Relaxed surfaces of CaPd7 (Fm-3m)

Miller indices refer to the conventional cell with roughly a = 8.0 Å. A slab's termination, or an adsorbate's site, needn't be the most stable one. Unless it was free, the lattice is the bulk crystal's, which may come from another functional.

A (111) slab (2 Ca and 14 Pd atoms), relaxed in r2SCAN with the first 8 atoms held:
16
Lattice="5.6314 0 0 -2.8157 4.8769 0 0 0 21.917" pbc="T T F"
Pd 0 1.604 6.246
Pd -1.426 4.075 6.246
Pd 1.426 4.075 6.246
Pd 2.816 1.626 6.334
Pd 1.408 0.813 8.559
Pd 4.224 0.813 8.559
Ca 0 3.251 8.559
Pd 2.816 3.251 8.559
Pd 0 0 10.783
Pd 2.816 0.036 10.863
Pd 1.439 2.42 10.863
Pd 4.192 2.42 10.863
Pd 0 1.605 13.028
Pd -1.426 4.074 13.028
Pd 1.426 4.074 13.028
Ca 2.816 1.626 13.599

A (111) slab (2 Ca and 14 Pd atoms), relaxed in r2SCAN with the first 8 atoms held:
16
Lattice="5.6314 0 0 -2.8157 4.8769 0 0 0 21.917" pbc="T T F"
Ca 2.816 1.626 5.835
Pd 0 1.613 6.358
Pd -1.418 4.07 6.358
Pd 1.418 4.07 6.358
Pd 0 0 8.559
Pd 2.816 0 8.559
Pd -1.408 2.438 8.559
Pd 1.408 2.438 8.559
Pd 1.401 0.809 10.817
Pd 4.23 0.809 10.817
Pd 2.816 3.259 10.817
Ca 0 3.251 10.914
Pd 2.816 1.626 13.038
Pd 0 1.595 13.167
Pd -1.435 4.08 13.167
Pd 1.435 4.08 13.167

A (111) slab with O added as an adsorbate (6 Ca, 1 O and 42 Pd atoms), relaxed in r2SCAN with the first 24 atoms held:
49
Lattice="0 9.7538 0 -8.447 4.8769 0 0 0 21.917" pbc="T T F"
Pd 0 1.604 6.246
Pd -7.058 4.075 6.246
Pd -4.205 4.075 6.246
Pd -1.426 4.075 6.246
Pd -2.816 6.481 6.246
Pd -7.021 8.952 6.246
Pd -4.242 8.952 6.246
Pd -1.389 8.952 6.246
Pd -5.631 11.358 6.246
Pd -2.816 1.626 6.334
Pd -5.631 6.503 6.334
Pd 0 6.503 6.334
Pd -1.408 0.813 8.559
Ca -5.631 3.251 8.559
Pd -2.816 3.251 8.559
Ca 0 3.251 8.559
Pd -7.039 5.69 8.559
Pd -4.224 5.69 8.559
Pd -1.408 5.69 8.559
Pd -5.631 8.128 8.559
Ca -2.816 8.128 8.559
Pd 0 8.128 8.559
Pd -7.039 10.567 8.559
Pd -4.224 10.567 8.559
Pd -2.801 4.88 10.779
Pd -5.631 9.762 10.772
Pd -0.015 9.757 10.779
Pd -4.188 2.429 10.859
Pd -1.44 2.42 10.869
Pd -5.631 4.932 10.868
Pd -7.003 7.304 10.872
Pd -4.26 7.304 10.872
Pd -1.376 7.297 10.869
Pd -8.414 9.787 10.897
Pd -2.849 9.787 10.897
Pd -7.074 12.183 10.859
Pd -7.057 4.088 13.02
Pd -4.206 4.088 13.02
Pd -1.44 4.093 13.028
Pd -8.434 6.482 13.023
Pd -2.829 6.482 13.023
Pd -1.375 8.969 13.028
Pd -5.631 11.398 13.015
Pd -7.072 8.972 13.066
Pd -4.19 8.972 13.066
Ca -2.8 1.654 13.615
Ca -0.015 6.531 13.615
Ca -5.631 6.439 13.893
O -5.631 8.55 14.399

A (111) slab with O added as an adsorbate (6 Ca, 1 O and 42 Pd atoms), relaxed in r2SCAN with the first 24 atoms held:
49
Lattice="0 9.7538 0 -8.447 4.8769 0 0 0 21.917" pbc="T T F"
Pd 0 1.604 6.246
Pd -7.058 4.075 6.246
Pd -4.205 4.075 6.246
Pd -1.426 4.075 6.246
Pd -2.816 6.481 6.246
Pd -7.021 8.952 6.246
Pd -4.242 8.952 6.246
Pd -1.389 8.952 6.246
Pd -5.631 11.358 6.246
Pd -2.816 1.626 6.334
Pd -5.631 6.503 6.334
Pd 0 6.503 6.334
Pd -1.408 0.813 8.559
Ca -5.631 3.251 8.559
Pd -2.816 3.251 8.559
Ca 0 3.251 8.559
Pd -7.039 5.69 8.559
Pd -4.224 5.69 8.559
Pd -1.408 5.69 8.559
Pd -5.631 8.128 8.559
Ca -2.816 8.128 8.559
Pd 0 8.128 8.559
Pd -7.039 10.567 8.559
Pd -4.224 10.567 8.559
Pd -2.815 4.866 10.799
Pd -0.001 9.743 10.799
Pd -5.631 9.752 10.774
Pd -4.187 2.435 10.88
Pd -1.433 2.42 10.857
Pd -5.631 4.91 10.858
Pd -0.002 4.913 10.862
Pd -6.998 7.292 10.867
Pd -4.265 7.292 10.867
Pd -1.383 7.297 10.857
Pd -2.813 9.79 10.862
Pd -7.075 12.188 10.88
Pd 0 1.616 13.019
Pd -1.417 4.074 13.029
Pd -2.816 6.493 13.019
Pd -7.024 8.949 13.023
Pd -4.239 8.949 13.023
Pd -1.399 8.951 13.029
Pd -5.631 11.32 13.014
Pd -7.081 4.106 13.077
Pd -4.182 4.106 13.077
Ca -2.809 1.628 13.596
Ca -0.007 6.505 13.596
Ca -5.631 6.581 13.914
O -5.631 4.445 14.425

A (111) slab with CO added as an adsorbate (1 C, 6 Ca, 1 O and 42 Pd atoms), relaxed in r2SCAN with the first 24 atoms held:
50
Lattice="0 9.7538 0 -8.447 4.8769 0 0 0 21.917" pbc="T T F"
Ca -2.816 1.626 5.835
Ca -5.631 6.503 5.835
Ca 0 6.503 5.835
Pd 0 1.613 6.358
Pd -7.05 4.07 6.358
Pd -4.213 4.07 6.358
Pd -1.418 4.07 6.358
Pd -2.816 6.49 6.358
Pd -7.029 8.947 6.358
Pd -4.234 8.947 6.358
Pd -1.397 8.947 6.358
Pd -5.631 11.367 6.358
Pd 0 0 8.559
Pd -4.224 2.438 8.559
Pd -1.408 2.438 8.559
Pd -5.631 4.877 8.559
Pd -2.816 4.877 8.559
Pd 0 4.877 8.559
Pd -7.039 7.315 8.559
Pd -4.224 7.315 8.559
Pd -1.408 7.315 8.559
Pd -5.631 9.754 8.559
Pd -2.816 9.754 8.559
Pd -7.039 12.192 8.559
Pd -1.404 0.811 10.814
Pd -2.819 3.263 10.831
Pd -7.047 5.681 10.831
Pd -4.215 5.681 10.831
Pd -1.412 5.688 10.814
Pd -5.631 8.133 10.814
Pd -7.027 10.564 10.831
Pd -4.235 10.564 10.831
Pd -8.443 13.017 10.831
Ca -5.631 3.252 10.947
Ca 0 3.252 10.91
Ca -2.816 8.129 10.91
Pd -2.78 1.605 13.035
Pd -5.631 6.545 13.035
Pd -0.036 6.482 13.035
Pd -1.443 4.074 13.159
Pd -8.437 6.468 13.159
Pd -2.826 6.468 13.159
Pd -7.014 8.968 13.159
Pd -4.249 8.968 13.159
Pd -1.373 8.951 13.159
Pd -7.063 4.078 13.277
Pd -4.2 4.078 13.276
Pd -5.631 11.353 13.277
C -5.631 3.252 14.497
O -5.631 3.252 15.674

A (111) slab with CO added as an adsorbate (1 C, 6 Ca, 1 O and 42 Pd atoms), relaxed in r2SCAN with the first 24 atoms held:
50
Lattice="0 9.7538 0 -8.447 4.8769 0 0 0 21.917" pbc="T T F"
Ca -2.816 1.626 5.835
Ca -5.631 6.503 5.835
Ca 0 6.503 5.835
Pd 0 1.613 6.358
Pd -7.05 4.07 6.358
Pd -4.213 4.07 6.358
Pd -1.418 4.07 6.358
Pd -2.816 6.49 6.358
Pd -7.029 8.947 6.358
Pd -4.234 8.947 6.358
Pd -1.397 8.947 6.358
Pd -5.631 11.367 6.358
Pd 0 0 8.559
Pd -4.224 2.438 8.559
Pd -1.408 2.438 8.559
Pd -5.631 4.877 8.559
Pd -2.816 4.877 8.559
Pd 0 4.877 8.559
Pd -7.039 7.315 8.559
Pd -4.224 7.315 8.559
Pd -1.408 7.315 8.559
Pd -5.631 9.754 8.559
Pd -2.816 9.754 8.559
Pd -7.039 12.192 8.559
Pd -1.39 0.808 10.821
Pd -2.815 3.245 10.819
Pd -7.025 5.699 10.841
Pd -4.212 5.682 10.837
Pd -1.422 5.691 10.839
Pd -5.633 8.143 10.837
Pd -7.045 10.572 10.819
Pd -4.23 10.555 10.839
Pd -8.443 13.023 10.821
Ca -0.001 3.257 10.906
Ca -2.814 8.13 10.946
Ca -5.627 13.002 10.906
Pd -2.798 1.622 13.048
Pd -8.443 11.398 13.048
Pd -5.631 6.504 13.123
Pd -4.183 4.035 13.162
Pd -7.038 4.088 13.162
Pd -1.435 4.085 13.16
Pd -8.426 6.493 13.162
Pd -7.045 8.992 13.162
Pd -1.322 8.991 13.179
Pd -5.628 11.347 13.161
Pd -2.792 6.476 13.27
Pd -4.236 8.978 13.268
C -4.254 7.304 14.435
O -4.314 7.269 15.611

A (111) slab with CO added as an adsorbate (1 C, 6 Ca, 1 O and 42 Pd atoms), relaxed in r2SCAN with the first 24 atoms held:
50
Lattice="0 9.7538 0 -8.447 4.8769 0 0 0 21.917" pbc="T T F"
Pd 0 1.604 6.246
Pd -7.058 4.075 6.246
Pd -4.205 4.075 6.246
Pd -1.426 4.075 6.246
Pd -2.816 6.481 6.246
Pd -7.021 8.952 6.246
Pd -4.242 8.952 6.246
Pd -1.389 8.952 6.246
Pd -5.631 11.358 6.246
Pd -2.816 1.626 6.334
Pd -5.631 6.503 6.334
Pd 0 6.503 6.334
Pd -1.408 0.813 8.559
Ca -5.631 3.251 8.559
Pd -2.816 3.251 8.559
Ca 0 3.251 8.559
Pd -7.039 5.69 8.559
Pd -4.224 5.69 8.559
Pd -1.408 5.69 8.559
Pd -5.631 8.128 8.559
Ca -2.816 8.128 8.559
Pd 0 8.128 8.559
Pd -7.039 10.567 8.559
Pd -4.224 10.567 8.559
Pd 0 0 10.786
Pd -2.816 4.877 10.789
Pd -5.631 9.754 10.786
Pd -4.192 2.431 10.878
Pd -1.44 2.431 10.878
Pd -5.622 4.908 10.878
Pd -0.01 4.908 10.878
Pd -7.002 7.294 10.876
Pd -4.246 7.291 10.878
Pd -1.386 7.291 10.878
Pd -2.816 9.797 10.876
Pd -7.077 12.171 10.876
Pd -0.014 1.601 13.031
Pd -7.054 4.089 13.03
Pd -4.252 8.941 13.031
Pd -1.38 8.941 13.031
Pd -7.025 8.966 13.031
Pd -5.617 11.355 13.031
Pd -4.218 4.068 13.105
Pd -1.414 4.068 13.105
Pd -2.816 6.496 13.106
Ca -5.68 6.531 13.661
Ca -2.816 11.324 13.662
Ca -8.399 11.407 13.661
C -2.816 4.876 14.384
O -2.816 4.875 15.58
